Relaxed point defects in Ga4Te5S (Pmm2)

Each is one defect in a periodic cell, named by the atoms that it adds and removes. Nearby atoms may have rearranged, and its site needn't be the most stable one. Unless it was free, the lattice is the bulk crystal's, which may come from another functional.

One S vacancy (Ga20S4Te25, charge -2), loosely relaxed in r2SCAN+rVV10:
49
Lattice="8.2638 0 -5.8943 0 12.3001 0 4.1319 0 11.7885" pbc="T T T"
Ga 8.289 1.465 -5.426
Ga 8.262 10.83 -5.393
Te 8.264 4.248 -4.645
Te 8.285 8.03 -4.636
Ga 6.263 4.199 -2.965
Ga 6.276 8.116 -2.967
Te 6.191 1.838 -1.737
Te 6.196 10.468 -1.723
Te 6.095 6.16 -1.335
Ga 4.074 1.795 -0.082
Ga 4.077 10.476 -0.074
Ga 8.239 1.805 -0.042
Ga 8.247 10.5 -0.028
Te 8.251 4.122 1.227
Te 8.265 8.181 1.24
S 8.266 0.009 1.285
Te 4.097 4.101 1.265
Te 4.114 8.176 1.283
S 4.083 12.289 1.25
Ga 6.177 4.114 2.906
Ga 10.314 4.082 2.941
Ga 1.981 4.167 2.93
Ga 1.997 8.108 2.947
Ga 6.193 8.18 2.92
Ga 10.331 8.241 2.957
Te 2.044 1.809 4.161
Te 6.218 1.813 4.195
Te 2.042 10.471 4.157
Te 6.212 10.491 4.188
Te 10.402 10.494 4.23
Te 10.41 1.852 4.266
Te 10.302 6.157 4.433
Te 2.151 6.127 4.543
Te 6.227 6.141 4.46
Ga 4.127 1.811 5.848
Ga 4.126 10.497 5.845
Ga 8.34 10.505 5.833
Ga 8.337 1.824 5.851
Te 8.317 8.187 7.137
S 4.116 0.004 7.157
S 8.338 0.007 7.169
Te 4.15 4.094 7.169
Te 8.298 4.138 7.151
Te 4.152 8.211 7.163
Ga 6.243 4.072 8.847
Ga 6.261 8.227 8.827
Te 6.146 1.815 10.114
Te 6.118 10.446 10.165
Te 6.137 6.154 10.329

One S vacancy (Ga20S4Te25, charge -1, atomic moments summing to 0.6 μB), relaxed in r2SCAN+rVV10:
49
Lattice="8.2638 0 -5.8943 0 12.3001 0 4.1319 0 11.7885" pbc="T T T"
Ga 8.258 1.399 -5.676
Ga 8.271 10.898 -5.659
Te 8.26 4.036 -4.663
Te 8.277 8.255 -4.657
Ga 6.237 4.148 -2.974
Ga 6.253 8.169 -2.97
Te 6.195 1.815 -1.706
Te 6.204 10.494 -1.693
Te 2.033 6.147 -1.41
Te 6.171 6.158 -1.402
Ga 4.091 1.797 -0.047
Ga 8.252 1.809 -0.014
Ga 4.095 10.492 -0.04
Ga 8.265 10.497 -0.007
S 8.267 0.006 1.304
Te 4.115 4.109 1.262
Te 8.272 4.128 1.26
Te 4.126 8.181 1.272
Te 8.277 8.178 1.266
S 4.048 12.297 1.288
Ga 2.011 4.131 2.917
Ga 6.188 4.115 2.925
Ga 2.021 8.146 2.929
Ga 6.197 8.184 2.934
Ga 10.337 4.109 2.965
Ga 10.34 8.209 2.973
Te 2.06 1.811 4.196
Te 6.196 1.809 4.205
Te 10.351 1.811 4.211
Te 2.064 10.476 4.19
Te 6.208 10.49 4.21
Te 10.36 10.503 4.219
Te 2.089 6.132 4.489
Te 6.202 6.146 4.472
Te 10.328 6.155 4.491
Ga 4.13 1.804 5.89
Ga 8.302 1.812 5.864
Ga 4.135 10.502 5.888
Ga 8.312 10.493 5.871
S 4.135 0.002 7.208
S 8.347 0.005 7.189
Te 4.142 4.116 7.168
Te 8.275 4.128 7.159
Te 4.141 8.189 7.17
Te 8.291 8.175 7.164
Ga 6.213 4.096 8.86
Ga 6.223 8.199 8.854
Te 6.171 1.796 10.099
Te 6.174 10.49 10.108

One Te vacancy (Ga20S5Te24, charge +2), relaxed in r2SCAN+rVV10:
49
Lattice="8.2638 0 -5.8943 0 12.3001 0 4.1319 0 11.7885" pbc="T T T"
Te 8.289 8.079 -4.786
S 8.297 12.183 -4.575
Te 8.647 3.819 -4.314
Ga 6.288 8.169 -3.046
Ga 6.417 4.034 -2.94
Te 6.196 1.722 -1.667
Te 6.182 10.46 -1.744
Te 6.945 6.147 -1.482
Te 2.244 6.169 -1.382
Ga 4.068 10.518 -0.083
Ga 4.061 1.767 -0.009
Ga 8.201 10.416 -0.042
Ga 0.067 1.709 0.054
Ga 7.714 1.69 0.421
Te 4.145 8.198 1.182
Te 4.074 4.048 1.325
Te 8.351 4.068 1.298
S 4.171 12.266 1.296
Te 8.216 8.147 1.368
S 8.342 12.162 1.386
Ga 2.051 8.28 2.795
Ga 6.198 4.187 2.89
Ga 10.433 4.087 3.024
Ga 10.331 8.2 2.986
Ga 6.099 8.363 2.962
Ga 2.467 3.412 3.457
Te 1.987 10.562 4.146
Te 6.239 1.941 4.215
Te 10.311 10.519 4.197
Te 10.363 1.795 4.289
Te 6.179 10.631 4.27
Te 2.086 6.119 4.361
Te 5.546 6.237 4.429
Te 10.104 6.141 4.513
Ga 3.863 2.151 5.453
Ga 8.284 10.531 5.934
Ga 4.032 10.727 5.86
Ga 8.304 1.844 5.962
S 3.743 0.397 6.875
Te 8.273 8.149 7.133
Te 4.148 4.241 7.195
Te 4.101 8.37 7.168
S 8.206 0.031 7.259
Te 8.391 4.147 7.262
Ga 6.201 8.179 8.811
Ga 6.24 4.124 8.862
Te 6.192 1.773 10.048
Te 6.175 10.519 9.995
Ga 4.143 10.456 11.714

One Te vacancy (Ga20S5Te24, charge -2), loosely relaxed in r2SCAN+rVV10:
49
Lattice="8.2638 0 -5.8943 0 12.3001 0 4.1319 0 11.7885" pbc="T T T"
Ga 8.267 10.451 -5.876
Te 8.343 4.106 -4.611
Te 8.349 8.196 -4.58
S 8.259 12.296 -4.614
Ga 6.27 4.097 -3.027
Ga 6.265 8.192 -3.014
Te 6.23 1.786 -1.743
Te 6.206 10.494 -1.721
Te 6.505 6.14 -1.49
Te 2.221 6.156 -1.452
Ga 0.012 1.84 0.016
Ga 4.172 1.808 -0.041
Ga 8.316 1.767 -0.047
Ga 4.148 10.451 -0.021
Ga 8.305 10.547 -0.034
Te 8.283 8.196 1.246
S 8.162 0.013 1.329
Te 4.078 4.068 1.25
Te 8.286 4.105 1.251
Te 4.067 8.195 1.283
S 4.101 12.286 1.252
Ga 6.136 4.104 2.834
Ga 6.139 8.175 2.847
Ga 10.31 8.175 2.942
Ga 10.313 4.12 2.951
Ga 2.119 4.679 3.388
Ga 2.105 7.649 3.448
Te 6.173 1.831 4.202
Te 10.329 1.8 4.188
Te 2.079 1.858 4.2
Te 2.058 10.494 4.207
Te 6.17 10.456 4.198
Te 10.326 10.495 4.182
Te 5.907 6.134 4.402
Te 10.368 6.15 4.502
Ga 4.062 1.769 5.883
Ga 8.254 1.812 5.858
Ga 4.055 10.543 5.878
Ga 8.252 10.484 5.854
Te 4.096 4.129 7.136
Te 4.092 8.173 7.124
S 4.244 0.004 7.24
Te 8.261 4.13 7.15
Te 8.258 8.168 7.154
S 8.273 12.297 7.166
Ga 6.176 4.117 8.812
Ga 6.167 8.19 8.806
Te 6.195 1.806 10.069
Te 6.19 10.489 10.079

One Ga vacancy (Ga19S5Te25, charge -3), loosely relaxed in r2SCAN+rVV10:
49
Lattice="8.2638 0 -5.8943 0 12.3001 0 4.1319 0 11.7885" pbc="T T T"
Ga 8.228 1.922 -5.808
Te 8.338 8.217 -4.612
S 8.206 12.295 -4.623
Te 8.435 4.08 -4.428
Ga 6.317 4.083 -2.973
Ga 6.258 8.111 -2.954
Te 6.226 1.776 -1.671
Te 6.211 10.451 -1.727
Te 5.994 6.102 -1.401
Te 1.994 6.167 -1.407
Ga 8.368 1.738 -0.033
Ga 4.166 10.48 0.001
Ga 8.295 10.493 -0.037
Ga 4.215 1.883 0.064
Te 8.274 8.118 1.187
Te 8.253 4.08 1.275
Te 4.094 8.199 1.3
S 8.196 12.25 1.33
S 4.14 12.288 1.291
Te 4.02 4.049 1.436
Ga 6.139 4.122 2.882
Ga 10.323 4.115 2.909
Ga 10.323 8.113 2.885
Ga 6.212 8.167 2.898
Ga 2.078 8.255 3.132
Te 10.305 10.457 4.127
Te 10.332 1.818 4.209
Te 6.198 10.478 4.188
Te 2.07 10.704 4.16
Te 6.174 1.835 4.251
Te 2.096 2.146 4.284
Te 1.968 6.138 4.352
Te 6.22 6.149 4.461
Te 10.358 6.13 4.488
Ga 4.036 1.75 5.905
Ga 8.245 1.805 5.874
Ga 4.099 10.509 5.872
Ga 8.264 10.482 5.861
Ga 12.357 10.495 5.864
Te 4.118 8.133 7.068
Te 4.17 4.106 7.18
Te 8.291 4.082 7.21
Te 8.283 8.173 7.16
S 8.307 12.28 7.18
S 4.224 12.256 7.251
Ga 6.159 8.174 8.803
Ga 6.198 4.095 8.876
Te 6.206 10.474 10.094
Te 6.21 1.826 10.192

One Ga vacancy (Ga19S5Te25, charge -2, atomic moments summing to 0.6 μB), relaxed in r2SCAN+rVV10:
49
Lattice="8.2638 0 -5.8943 0 12.3001 0 4.1319 0 11.7885" pbc="T T T"
Ga 8.232 1.88 -5.859
Te 8.315 8.21 -4.645
S 8.221 12.298 -4.619
Te 8.4 4.064 -4.541
Ga 6.321 4.048 -3.037
Ga 6.224 8.157 -2.998
Te 6.203 10.464 -1.722
Te 6.241 1.804 -1.644
Te 6.431 6.115 -1.462
Te 2.261 6.159 -1.402
Ga 8.369 1.758 0.01
Ga 4.139 10.502 -0.018
Ga 8.276 10.516 -0.015
Ga 4.191 1.883 0.068
Te 8.256 8.148 1.228
Te 8.251 4.101 1.33
Te 4.093 8.197 1.271
S 4.114 12.286 1.293
Te 3.979 4.036 1.444
S 8.165 12.263 1.357
Ga 6.101 4.086 2.878
Ga 10.305 8.135 2.931
Ga 6.176 8.185 2.906
Ga 10.312 4.113 2.978
Ga 2.057 8.274 3.057
Te 10.319 10.474 4.149
Te 10.312 1.776 4.186
Te 6.175 10.483 4.2
Te 2.057 10.676 4.171
Te 6.154 1.837 4.291
Te 2.063 2.133 4.283
Te 2.006 6.088 4.282
Te 6.039 6.147 4.458
Te 10.415 6.15 4.536
Ga 4.003 1.746 5.918
Ga 8.257 1.795 5.888
Ga 4.087 10.511 5.895
Ga 8.265 10.493 5.858
Ga 12.379 10.511 5.859
Te 4.099 8.14 7.118
Te 8.261 8.167 7.133
Te 4.137 4.088 7.22
Te 8.269 4.088 7.202
S 8.29 12.274 7.198
S 4.201 12.258 7.27
Ga 6.166 8.162 8.812
Ga 6.192 4.089 8.88
Te 6.199 10.477 10.067
Te 6.214 1.808 10.161

One interstitial S atom (Ga20S6Te25, charge -2), loosely relaxed in r2SCAN+rVV10:
51
Lattice="8.2638 0 -5.8943 0 12.3001 0 4.1319 0 11.7885" pbc="T T T"
Ga 7.887 10.76 -5.61
Te 8.251 8.262 -4.677
Te 8.279 4.227 -4.648
Ga 6.196 4.134 -2.979
Ga 6.215 8.177 -2.984
Te 6.185 1.785 -1.796
Te 6.229 10.409 -1.568
Te 2.067 6.221 -1.466
Te 6.212 6.147 -1.423
Ga 8.253 1.741 -0.092
Ga 4.113 1.765 -0.085
Ga 0.109 1.892 0.018
Ga 4.081 10.493 -0.017
Ga 8.302 10.416 0.055
S 0.972 0.15 1.099
Te 4.078 4.136 1.136
Te 8.293 4.04 1.224
S 4.443 0.011 1.252
Te 8.279 8.099 1.296
Te 4.13 8.178 1.288
S 8.279 12.289 1.283
Ga 6.13 4.145 2.804
Ga 2.072 4.127 2.912
Ga 10.424 8.087 2.893
Ga 2.025 8.166 2.903
Ga 10.326 3.947 2.964
Ga 6.193 8.236 2.974
Te 2.084 1.804 4.141
Te 6.182 1.873 4.075
Te 10.338 10.376 4.06
Te 2.059 10.446 4.202
Te 6.283 10.479 4.285
Te 10.316 1.692 4.375
Te 10.353 6.039 4.427
Te 6.196 6.113 4.409
Te 2.101 6.146 4.466
Ga 4.167 1.738 5.829
Ga 4.16 10.457 5.848
Ga 8.134 1.907 5.911
Ga 8.478 10.768 6.181
S 7.197 0.235 7.024
Te 4.112 4.042 7.149
Te 8.288 4.267 7.1
Te 4.222 8.121 7.101
Te 8.312 8.251 7.108
S 3.79 12.262 7.127
S 10.252 11.739 7.173
Ga 6.234 4.202 8.782
Ga 6.286 8.288 8.808
Te 6.194 1.89 9.992
Te 6.138 10.481 10.181

One interstitial Te atom (Ga20S5Te26, charge -2), relaxed in r2SCAN+rVV10:
51
Lattice="8.2638 0 -5.8943 0 12.3001 0 4.1319 0 11.7885" pbc="T T T"
Ga 8.156 1.685 -5.686
Ga 8.167 10.516 -5.674
Te 8.242 4.107 -4.523
Te 8.259 8.105 -4.501
S 8.413 12.257 -4.291
Ga 6.126 4.103 -2.907
Ga 6.13 8.115 -2.9
Te 6.108 1.737 -1.74
Te 6.124 10.479 -1.735
Te 6.012 6.106 -1.342
Ga 8.249 1.698 -0.121
Ga 8.252 10.512 -0.101
Ga 4.093 1.772 0.034
Ga 4.103 10.468 0.032
Te 8.139 4.045 0.969
Te 8.139 8.167 0.994
Te 4.12 4.077 1.325
Te 4.122 8.161 1.326
S 8.259 12.262 1.266
S 4.207 12.269 1.352
Ga 10.342 4.889 2.155
Ga 10.336 7.302 2.185
Ga 6.296 4.067 2.889
Ga 6.287 8.162 2.898
Ga 2.043 4.084 3.01
Ga 2.055 8.156 3.026
Te 2.113 1.734 4.167
Te 6.293 1.753 4.167
Te 2.119 10.492 4.193
Te 6.285 10.466 4.183
Te 10.311 1.551 4.4
Te 6.425 6.11 4.402
Te 10.319 10.6 4.418
Te 2.203 6.113 4.558
Te 10.251 4.588 4.67
Te 10.227 7.548 4.706
Ga 4.192 1.715 5.828
Ga 4.193 10.491 5.856
Ga 8.263 1.693 6.025
Ga 8.264 10.526 6.032
Te 4.337 4.041 6.981
Te 4.331 8.162 7
S 4.104 12.262 7.198
Te 8.163 4.084 7.262
Te 8.163 8.141 7.273
S 7.925 12.261 7.395
Ga 6.134 4.03 8.965
Ga 6.134 8.178 8.974
Te 6.08 1.741 10.259
Te 6.083 10.467 10.263
Te 5.836 6.1 10.444

One interstitial Te atom (Ga20S5Te26, charge -1, atomic moments summing to 0.6 μB), relaxed in r2SCAN+rVV10:
51
Lattice="8.2638 0 -5.8943 0 12.3001 0 4.1319 0 11.7885" pbc="T T T"
Ga 8.216 1.706 -5.642
Ga 8.216 10.519 -5.635
Te 8.272 4.093 -4.469
Te 8.26 8.118 -4.489
S 8.412 12.265 -4.264
Ga 6.142 4.079 -2.879
Ga 6.14 8.125 -2.874
Te 6.118 1.721 -1.717
Te 6.124 10.489 -1.729
Te 5.927 6.099 -1.345
Ga 8.261 1.688 -0.098
Ga 8.259 10.518 -0.104
Ga 4.1 1.764 0.042
Ga 4.114 10.463 0.04
Te 8.12 8.151 0.938
Te 8.134 4.053 0.951
Te 4.138 4.075 1.321
Te 4.142 8.145 1.311
S 8.285 12.249 1.283
S 4.188 12.263 1.361
Ga 10.355 4.897 2.076
Ga 10.336 7.31 2.084
Ga 6.31 4.059 2.89
Ga 6.314 8.14 2.889
Ga 2.101 4.066 3.028
Ga 2.091 8.155 3.003
Te 2.116 1.72 4.174
Te 6.3 1.735 4.16
Te 2.118 10.486 4.173
Te 6.297 10.456 4.164
Te 6.426 6.098 4.407
Te 10.309 1.594 4.466
Te 2.163 6.117 4.542
Te 10.309 10.622 4.475
Te 10.291 4.558 4.595
Te 10.153 7.653 4.604
Ga 4.194 1.691 5.824
Ga 4.192 10.486 5.824
Ga 8.192 1.705 6.066
Ga 8.191 10.523 6.078
Te 4.351 4.038 6.938
Te 4.349 8.149 6.959
S 4.115 12.238 7.19
Te 8.173 4.07 7.292
Te 8.158 8.162 7.317
S 7.917 12.27 7.432
Ga 6.1 4.049 8.956
Ga 6.088 8.182 8.982
Te 6.082 1.755 10.256
Te 6.081 10.476 10.266
Te 5.791 6.107 10.449

One interstitial Ga atom (Ga21S5Te25, charge +3), loosely relaxed in r2SCAN+rVV10:
51
Lattice="8.2638 0 -5.8943 0 12.3001 0 4.1319 0 11.7885" pbc="T T T"
Te 8.312 4.139 -4.682
Te 8.301 8.163 -4.687
S 8.245 0.004 -4.598
Ga 6.362 4.132 -2.914
Ga 6.361 8.168 -2.909
Te 6.204 1.79 -1.744
Te 6.201 10.51 -1.742
Te 6.118 6.148 -1.389
Te 2.007 6.155 -1.415
Ga 8.272 1.777 -0.05
Ga 4.139 1.787 -0.049
Ga 4.136 10.511 -0.048
Ga 8.27 10.526 -0.049
Te 4.125 4.13 1.189
Te 8.263 4.169 1.173
Te 8.253 8.134 1.179
Te 4.117 8.165 1.19
S 4.105 -0.001 1.28
S 8.258 0.002 1.3
Ga 6.198 4.01 2.805
Ga 10.305 4.018 2.825
Ga 6.187 8.283 2.81
Ga 10.301 8.294 2.821
Ga 2.092 4.11 2.913
Ga 2.082 8.193 2.908
Te 2.058 1.789 4.145
Te 6.162 1.77 4.131
Te 10.366 1.773 4.139
Te 2.056 10.511 4.142
Te 6.162 10.525 4.127
Te 10.37 10.534 4.139
Te 5.925 6.142 4.397
Te 10.61 6.157 4.365
Te 2.132 6.152 4.454
Ga 8.27 6.159 5.562
Ga 8.257 1.74 5.734
Ga 8.259 10.569 5.729
Ga 4.095 1.775 5.846
Ga 4.095 10.529 5.844
S 8.256 0.002 7.131
Te 4.122 4.131 7.088
Te 4.116 8.168 7.082
S 4.158 0.001 7.185
Te 8.286 4.004 7.222
Te 8.286 8.304 7.222
Ga 6.084 4.124 8.846
Ga 6.08 8.183 8.839
Te 6.206 1.795 10.041
Te 6.206 10.508 10.037
Ga 4.158 1.791 11.762
Ga 4.162 10.517 11.763

One interstitial Ga atom (Ga21S5Te25, charge +1), loosely relaxed in r2SCAN+rVV10:
51
Lattice="8.2638 0 -5.8943 0 12.3001 0 4.1319 0 11.7885" pbc="T T T"
Ga 8.265 10.523 -5.872
Te 8.273 4.182 -4.608
Te 8.248 8.187 -4.632
S 8.261 12.285 -4.495
Ga 6.186 4.17 -2.942
Ga 6.191 8.179 -2.946
Te 6.116 1.811 -1.765
Te 6.174 10.504 -1.716
Te 6.115 6.171 -1.373
Te 1.954 6.211 -1.34
Ga 8.179 1.871 -0.138
Ga 8.247 10.401 -0.08
Ga 4.104 1.817 -0.001
Ga 4.132 10.518 0.011
Ga 0.077 1.819 0.146
Te 4.14 4.148 1.249
S 8.143 12.283 1.208
S 4.168 0.025 1.326
Te 8.27 4.137 1.258
Te 8.296 8.142 1.263
Te 4.138 8.184 1.255
Ga 10.327 1.195 1.712
Ga 6.195 4.143 2.93
Ga 2.082 4.196 2.941
Ga 6.207 8.144 2.923
Ga 2.064 8.168 2.921
Ga 10.326 4.208 2.987
Ga 10.335 8.246 2.965
Te 2.05 1.83 4.123
Te 6.226 1.808 4.17
Te 2.071 10.491 4.173
Te 6.216 10.472 4.151
Te 10.318 10.565 4.228
Te 10.304 1.982 4.486
Te 6.104 6.141 4.503
Te 2 6.186 4.522
Te 10.221 6.234 4.532
Ga 4.138 1.867 5.799
Ga 4.153 10.387 5.809
Ga 8.229 10.516 5.907
Ga 8.12 1.838 6.034
S 4.235 12.252 7.108
Te 4.138 4.145 7.193
Te 8.212 4.19 7.205
Te 4.141 8.151 7.192
Te 8.259 8.186 7.166
S 8.182 12.291 7.272
Ga 6.181 4.184 8.916
Ga 6.211 8.214 8.868
Te 6.151 1.833 10.125
Te 6.192 10.534 10.117

One interstitial Ga atom (Ga21S5Te25, charge +2, atomic moments summing to 0.5 μB), relaxed in r2SCAN+rVV10:
51
Lattice="8.2638 0 -5.8943 0 12.3001 0 4.1319 0 11.7885" pbc="T T T"
Te 8.309 4.148 -4.688
Te 8.307 8.158 -4.705
S 8.238 0.017 -4.591
Ga 6.367 4.152 -2.898
Ga 6.357 8.16 -2.922
Te 6.173 10.508 -1.765
Te 6.222 1.797 -1.741
Te 2.011 6.145 -1.385
Te 6.135 6.166 -1.353
Ga 8.295 1.77 -0.054
Ga 4.113 10.52 -0.058
Ga 8.241 10.523 -0.056
Ga 0.044 1.801 -0.028
Ga 4.154 1.794 -0.046
Te 8.267 4.167 1.148
Te 4.122 4.139 1.189
Te 8.255 8.133 1.159
Te 4.117 8.168 1.168
S 4.108 0.004 1.283
S 8.266 12.296 1.301
Ga 10.311 4.022 2.81
Ga 6.207 4.057 2.816
Ga 10.304 8.241 2.84
Ga 6.19 8.28 2.797
Ga 2.09 4.121 2.921
Ga 2.088 8.179 2.908
Te 2.086 1.782 4.131
Te 6.181 1.777 4.098
Te 10.382 1.777 4.138
Te 2.037 10.505 4.137
Te 6.148 10.52 4.132
Te 10.339 10.514 4.134
Te 10.62 6.104 4.417
Te 5.916 6.179 4.431
Te 2.118 6.156 4.484
Ga 8.273 6.163 5.576
Ga 8.26 1.739 5.726
Ga 8.246 10.566 5.74
Ga 4.124 1.766 5.834
Ga 4.081 10.517 5.846
S 8.249 0.007 7.133
Te 4.124 4.127 7.054
Te 4.122 8.152 7.075
Te 8.31 3.996 7.221
Te 8.261 8.313 7.236
S 4.164 12.295 7.184
Ga 6.09 4.138 8.828
Ga 6.07 8.174 8.863
Te 6.228 1.801 10.029
Te 6.166 10.514 10.035
Ga 4.128 10.525 11.767

S in place of one Ga atom (Ga19S6Te25, charge +1), loosely relaxed in r2SCAN+rVV10:
50
Lattice="8.2638 0 -5.8943 0 12.3001 0 4.1319 0 11.7885" pbc="T T T"
Te 8.33 4.057 -4.775
Te 8.265 8.156 -4.661
S 8.251 12.241 -4.608
Ga 6.309 3.961 -3.199
Ga 6.17 8.231 -3.055
Te 6.272 1.726 -1.801
Te 6.11 10.451 -1.671
Te 2.724 6.106 -1.517
Te 6.278 6.081 -1.505
Te 9.507 6.343 -1.063
Ga 4.196 1.683 -0.086
Ga 8.234 1.918 -0.04
Ga 4.044 10.388 0.028
Ga 8.189 10.623 0.023
Te 4.188 3.949 1.163
S 8.272 0.137 1.305
Te 8.145 8.317 1.338
S 4.161 12.209 1.283
Te 8.302 4.149 1.374
Te 4.009 8.102 1.426
Ga 6.123 4.064 2.879
Ga 10.284 8.122 2.944
Ga 10.395 4.056 3.028
Ga 6.104 8.188 3.05
Ga 1.903 8.312 3.058
S 2.496 4.538 3.63
Te 10.312 1.689 4.116
Te 10.294 10.472 4.131
Te 6.204 1.783 4.204
Te 2.119 2.144 4.175
Te 6.152 10.523 4.223
Te 2.018 10.669 4.269
Te 6.132 6.09 4.478
Te 10.705 6.133 4.521
Ga 8.305 1.754 5.845
Ga 12.336 10.485 5.833
Ga 4.185 1.83 5.924
Ga 12.345 1.763 5.867
Ga 8.269 10.522 5.86
Ga 4.122 10.556 5.948
Te 8.264 4.085 7.082
Te 4.072 8.149 7.104
Te 8.262 8.147 7.052
Te 4.161 4.16 7.213
S 8.28 12.284 7.214
S 4.103 0.045 7.269
Ga 6.277 3.983 8.815
Ga 6.22 8.151 8.754
Te 6.192 1.7 10.067
Te 6.159 10.431 10.062

Te in place of one Ga atom (Ga19S5Te26, charge +3), loosely relaxed in r2SCAN+rVV10:
50
Lattice="8.2638 0 -5.8943 0 12.3001 0 4.1319 0 11.7885" pbc="T T T"
Te 8.202 8.326 -4.776
Te 8.477 4.295 -4.724
S 8.349 0.063 -4.606
Ga 6.124 8.391 -3.167
Ga 6.328 4.056 -3.105
Te 6.381 1.722 -1.882
Te 6.163 6.267 -1.562
Te 6.118 10.463 -1.569
Te 2.777 6.153 -1.513
Te 9.211 6.571 -1.267
Ga 4.269 1.582 -0.182
Ga 8.316 1.76 -0.04
Ga 0.183 1.856 -0.03
Ga 3.999 10.374 0.052
Ga 8.11 10.51 0.222
Te 4.441 3.916 0.969
Te 8.41 4.071 1.268
S 4.153 12.217 1.281
S 8.118 0.088 1.414
Te 3.944 8.116 1.483
Te 8.109 8.194 1.527
Ga 6.295 3.94 2.838
Ga 10.431 4.03 2.977
Ga 1.79 8.493 2.974
Te 2.433 4.425 3.138
Ga 10.306 8.131 3.082
Ga 6.02 8.142 3.156
Te 10.257 10.552 4.086
Te 2.192 1.639 4.173
Te 6.285 1.701 4.227
Te 10.469 1.76 4.248
Te 6.052 10.493 4.274
Te 5.75 5.911 4.43
Te 1.959 10.67 4.487
Te 10.294 6.03 4.589
Ga 8.228 10.562 5.829
Ga 12.322 10.658 5.761
Ga 8.368 1.763 5.881
Ga 4.257 1.743 5.967
Ga 4.128 10.493 6.088
Te 8.365 4.136 7.046
Te 8.192 8.198 7.016
Te 4.226 4.1 7.225
Te 4.036 8.073 7.194
S 8.309 12.291 7.224
S 4.131 0.013 7.369
Ga 6.393 4.054 8.801
Ga 6.202 8.171 8.776
Te 6.298 1.724 9.988
Te 6.184 10.472 10.041

Te in place of one Ga atom (Ga19S5Te26, charge +1, atomic moments summing to 1.2 μB), loosely relaxed in r2SCAN+rVV10:
50
Lattice="8.2638 0 -5.8943 0 12.3001 0 4.1319 0 11.7885" pbc="T T T"
Te 8.247 8.215 -4.695
Te 8.454 4.136 -4.581
S 8.276 12.28 -4.6
Ga 6.328 4.049 -3.073
Ga 6.151 8.182 -3.066
Te 6.319 1.712 -1.834
Te 6.116 10.424 -1.682
Te 6.021 6.126 -1.482
Te 2.275 6.134 -1.445
Te 9.652 6.686 -1.094
Ga 4.25 1.639 -0.118
Ga 8.3 1.794 -0.064
Ga 4.043 10.398 -0.011
Ga 0.062 1.853 0.057
Ga 8.125 10.547 0.083
Te 4.404 3.991 0.977
Te 8.432 4.107 1.243
S 4.145 12.204 1.28
S 8.169 0.073 1.352
Te 4.003 8.115 1.371
Te 8.106 8.234 1.408
Ga 6.299 4.013 2.776
Ga 10.439 4.04 2.968
Ga 10.272 8.122 2.983
Ga 1.922 8.457 2.97
Ga 6.044 8.2 3.064
Te 2.826 4.567 3.572
Te 10.254 10.49 4.128
Te 10.41 1.748 4.215
Te 2.155 1.773 4.161
Te 6.25 1.769 4.181
Te 6.068 10.514 4.25
Te 1.959 10.734 4.331
Te 5.972 6.016 4.415
Te 10.449 6.081 4.527
Ga 12.315 10.539 5.814
Ga 4.188 1.734 5.916
Ga 8.322 1.783 5.858
Ga 8.209 10.515 5.857
Ga 4.058 10.511 5.99
Te 8.333 4.113 7.101
Te 4.034 8.111 7.118
Te 8.203 8.164 7.068
Te 4.216 4.083 7.168
S 8.266 12.293 7.196
S 4.174 12.295 7.31
Ga 6.309 4.039 8.814
Ga 6.14 8.158 8.761
Te 6.234 1.749 10.088
Te 6.155 10.449 10.053

Te in place of one Ga atom (Ga19S5Te26, charge +2, atomic moments summing to 0.6 μB), loosely relaxed in r2SCAN+rVV10:
50
Lattice="8.2638 0 -5.8943 0 12.3001 0 4.1319 0 11.7885" pbc="T T T"
Te 8.195 8.279 -4.78
Te 8.536 4.261 -4.678
S 8.355 12.295 -4.602
Ga 6.109 8.342 -3.184
Ga 6.404 4 -3.083
Te 6.441 1.683 -1.848
Te 6.17 6.232 -1.563
Te 6.092 10.431 -1.605
Te 2.742 6.151 -1.486
Te 9.197 6.581 -1.239
Ga 4.316 1.558 -0.177
Ga 8.394 1.74 0.005
Ga 0.227 1.838 0.044
Ga 3.984 10.364 0.032
Ga 8.113 10.52 0.169
Te 4.53 3.904 0.901
Te 8.445 4.058 1.324
S 4.142 12.192 1.276
S 8.066 0.051 1.426
Te 3.895 8.122 1.453
Te 8.052 8.205 1.498
Ga 6.301 3.914 2.832
Ga 10.464 4.062 3.026
Te 2.598 4.841 2.972
Ga 10.24 8.15 3.037
Ga 1.754 8.502 3.005
Ga 5.959 8.158 3.123
Te 10.227 10.557 4.082
Te 6.286 1.704 4.266
Te 2.218 1.765 4.27
Te 10.512 1.787 4.296
Te 6.021 10.493 4.268
Te 5.591 5.908 4.372
Te 1.931 10.714 4.404
Te 10.309 6.1 4.571
Ga 12.3 10.61 5.749
Ga 8.195 10.543 5.82
Ga 8.383 1.757 5.893
Ga 4.221 1.742 5.993
Ga 4.056 10.506 6.049
Te 8.162 8.171 7.001
Te 8.412 4.117 7.079
Te 3.987 8.083 7.164
S 8.306 12.268 7.22
Te 4.269 4.085 7.284
S 4.178 12.285 7.378
Ga 6.431 4.033 8.833
Ga 6.163 8.145 8.764
Te 6.318 1.705 10.022
Te 6.156 10.45 10.021
